Relaxed point defects in MgSc4S8H2 (Imm2)

Each is one defect in a periodic cell, named by the atoms that it adds and removes. Nearby atoms may have rearranged, and its site needn't be the most stable one. Unless it was free, the lattice is the bulk crystal's, which may come from another functional.

H in place of one Sc atom (H9Mg4S32Sc15, charge -2), loosely relaxed in r2SCAN:
60
Lattice="-7.5303 -7.687 0 -7.5303 7.687 0 -7.5303 0 -10.6093" pbc="T T T"
S -17.103 -3.814 -9.281
S -13.022 -3.816 -9.286
Sc -18.839 1.845 -9.3
Sc -11.287 1.846 -9.3
S -17.145 3.87 -9.297
S -12.983 3.872 -9.29
Sc -18.842 -1.797 -9.235
Sc -11.286 -1.795 -9.244
S -17.039 0.021 -9.18
S -13.088 0.022 -9.186
S -9.476 0.026 -9.158
S -20.653 0.028 -9.146
H -16.181 -4.034 -8.323
H -13.949 -4.028 -8.332
H -16.238 3.681 -8.319
H -13.886 3.673 -8.311
S -11.306 -5.871 -6.687
S -11.315 -1.737 -6.657
S -11.29 1.818 -6.69
S -7.538 1.841 -6.653
Sc -16.884 0.081 -6.619
Sc -13.238 0.078 -6.624
S -11.281 5.958 -6.646
S -7.534 -1.728 -6.495
Sc -9.395 -0.018 -6.543
Sc -5.673 -0.016 -6.528
S -15.059 1.856 -6.519
S -15.061 -1.651 -6.42
H -7.576 2.387 -5.42
Mg -11.334 -3.82 -5.331
Mg -11.261 3.869 -5.329
Sc -7.535 -1.86 -3.969
S -16.756 0.068 -3.983
S -13.367 0.07 -3.988
Sc -15.062 2.087 -4.003
S -13.23 -3.767 -3.888
S -9.315 -3.779 -3.906
Sc -15.062 -2.122 -3.921
S -9.34 0.016 -3.934
S -5.748 0.036 -3.923
S -13.28 3.909 -3.907
S -9.356 3.906 -3.896
H -10.341 -0.863 -3.743
H -4.754 -0.841 -3.685
H -12.358 0.389 -3.148
H -2.689 0.39 -3.129
S -7.532 -5.605 -1.385
S -7.532 -2.074 -1.36
Sc -9.41 3.738 -1.412
Sc -5.652 3.74 -1.406
S -7.532 5.602 -1.361
Sc -9.473 -3.833 -1.339
Sc -5.59 -3.835 -1.343
S -11.339 2.056 -1.174
S -7.532 2.111 -1.211
S -3.724 2.058 -1.172
S -11.306 -2.136 -1.076
S -3.758 -2.136 -1.088
Mg -15.059 -0.012 -0.09
Mg -7.535 0.02 -0.093

H in place of one Sc atom (H9Mg4S32Sc15, charge -1, atomic moments summing to 0.6 μB), relaxed in r2SCAN:
60
Lattice="-7.5303 -7.687 0 -7.5303 7.687 0 -7.5303 0 -10.6093" pbc="T T T"
S -17.114 -3.818 -9.283
S -13.011 -3.818 -9.286
Sc -18.85 1.834 -9.303
Sc -11.276 1.835 -9.305
S -17.106 3.831 -9.324
S -13.021 3.832 -9.32
Sc -18.845 -1.805 -9.217
Sc -11.282 -1.804 -9.225
S -20.648 0.014 -9.153
S -17.043 0.015 -9.185
S -13.084 0.015 -9.189
S -9.479 0.014 -9.158
H -16.204 -4.063 -8.316
H -13.929 -4.04 -8.322
H -13.93 3.64 -8.341
H -16.193 3.654 -8.347
S -11.305 -5.876 -6.695
S -11.291 1.812 -6.697
S -7.535 1.845 -6.69
S -11.308 -1.743 -6.65
Sc -16.884 0.075 -6.614
Sc -13.24 0.074 -6.617
S -11.288 5.947 -6.641
S -7.532 -1.718 -6.509
Sc -9.394 -0.01 -6.541
Sc -5.672 -0.008 -6.535
S -15.062 1.849 -6.525
S -15.063 -1.66 -6.417
H -7.554 2.42 -5.464
Mg -11.331 -3.831 -5.329
Mg -11.264 3.855 -5.326
Sc -7.537 -1.878 -3.994
S -16.759 0.061 -3.982
S -13.366 0.062 -3.985
Sc -15.063 2.083 -4.008
S -13.251 -3.8 -3.884
S -9.319 -3.787 -3.903
Sc -15.062 -2.099 -3.925
S -9.305 0.04 -3.92
S -5.784 0.054 -3.916
S -13.279 3.904 -3.904
S -9.337 3.878 -3.888
H -10.322 -0.805 -3.658
H -4.765 -0.778 -3.621
H -12.36 0.366 -3.137
H -2.699 0.367 -3.129
S -7.531 -5.618 -1.389
S -7.533 -2.086 -1.382
Sc -9.526 3.86 -1.435
Sc -5.538 3.86 -1.432
S -7.532 5.591 -1.358
Sc -9.454 -3.851 -1.338
Sc -5.61 -3.848 -1.341
S -11.323 2.078 -1.183
S -7.532 2.142 -1.155
S -3.742 2.076 -1.184
S -11.259 -2.091 -1.079
S -3.804 -2.088 -1.089
Mg -7.534 -0.061 -0.057
Mg -15.062 -0.017 -0.082

One H vacancy (H15Mg8S64Sc32, charge -1), relaxed in r2SCAN:
119
Lattice="15.0606 0 0 7.5303 7.687 -10.6093 7.5303 7.687 10.6093" pbc="T T T"
S 9.503 7.687 -9.206
S 13.101 7.687 -9.246
S 17.023 7.687 -9.239
S 20.633 7.686 -9.242
S 11.319 5.912 -6.727
S 18.823 5.921 -6.717
Sc 13.23 7.688 -6.674
Sc 16.895 7.687 -6.676
Sc 20.783 7.686 -6.672
S 11.32 9.465 -6.729
S 18.824 9.453 -6.717
S 7.511 5.907 -6.539
S 15.072 5.933 -6.49
Sc 9.328 7.688 -6.542
S 15.073 9.443 -6.491
S 22.57 9.467 -6.539
Sc 15.045 5.658 -3.997
Sc 7.673 5.796 -4.018
S 9.335 7.688 -4.021
S 13.328 7.688 -4.033
S 16.745 7.687 -4.017
S 20.898 7.686 -4.019
Sc 22.731 9.579 -4.018
Sc 15.047 9.717 -3.998
S 9.365 3.833 -3.927
S 13.268 3.829 -3.923
S 5.784 3.9 -3.942
S 16.87 3.852 -3.934
S 13.269 11.546 -3.924
S 16.871 11.523 -3.934
S 20.845 11.475 -3.942
S 24.425 11.541 -3.927
H 12.217 7.695 -3.263
H 19.939 7.688 -3.071
H 17.683 7.685 -3.048
S 7.534 2.076 -1.426
S 15.082 2.068 -1.411
Sc 9.477 3.845 -1.372
Sc 13.137 3.829 -1.355
Sc 17.014 3.845 -1.37
Sc 5.614 3.863 -1.4
S 7.551 5.602 -1.4
S 15.072 5.608 -1.412
S 15.072 9.767 -1.412
S 22.611 9.771 -1.4
Sc 13.137 11.544 -1.356
Sc 17.015 11.53 -1.37
Sc 20.675 11.511 -1.399
Sc 24.538 11.527 -1.373
S 15.083 13.306 -1.411
S 22.596 13.297 -1.426
S 3.778 2.102 -1.193
S 11.309 2.08 -1.184
S 11.321 5.569 -1.155
S 18.83 5.607 -1.192
S 11.321 9.803 -1.158
S 18.83 9.768 -1.191
S 18.839 13.273 -1.192
S 26.369 13.292 -1.183
Mg 7.566 7.687 -0.143
Mg 15.068 7.687 -0.123
Sc 3.757 1.807 1.314
Sc 11.304 1.811 1.312
S 5.475 3.837 1.27
S 9.603 3.84 1.294
S 13.016 3.839 1.301
S 17.129 3.849 1.285
Sc 11.311 5.863 1.322
Sc 18.844 5.868 1.302
Sc 11.311 9.51 1.32
Sc 18.844 9.507 1.302
S 13.015 11.535 1.3
S 17.129 11.525 1.286
S 20.536 11.539 1.271
S 24.664 11.532 1.293
Sc 18.818 13.568 1.316
Sc 26.365 13.562 1.312
S 9.514 7.687 1.386
S 13.111 7.687 1.383
S 17.04 7.688 1.372
S 20.649 7.687 1.366
H 16.178 3.843 2.241
H 6.416 3.851 2.236
H 16.178 11.534 2.243
H 21.476 11.517 2.237
H 8.656 3.816 2.253
H 13.952 3.785 2.269
H 13.953 11.579 2.267
H 23.715 11.555 2.251
S 11.311 5.916 3.91
S 18.843 5.92 3.888
Sc 9.381 7.687 3.94
Sc 13.248 7.687 3.944
Sc 16.899 7.687 3.938
Sc 20.777 7.687 3.928
S 11.312 9.458 3.908
S 18.844 9.454 3.888
S 7.548 5.938 4.123
S 15.074 5.935 4.102
S 15.073 9.44 4.102
S 22.609 9.436 4.123
Mg 3.778 3.835 5.179
Mg 11.338 3.832 5.207
Mg 11.338 11.541 5.207
Mg 18.839 11.54 5.179
Sc 15.068 5.626 6.6
Sc 7.549 5.659 6.618
S 9.254 7.688 6.597
S 13.379 7.687 6.594
S 16.758 7.688 6.586
S 20.903 7.687 6.588
Sc 15.068 9.748 6.6
Sc 22.609 9.715 6.618
H 12.421 7.689 7.54
H 17.721 7.685 7.527
H 19.958 7.689 7.549
H 10.196 7.685 7.559
Mg 7.564 7.687 10.513
Mg 15.06 7.687 10.474
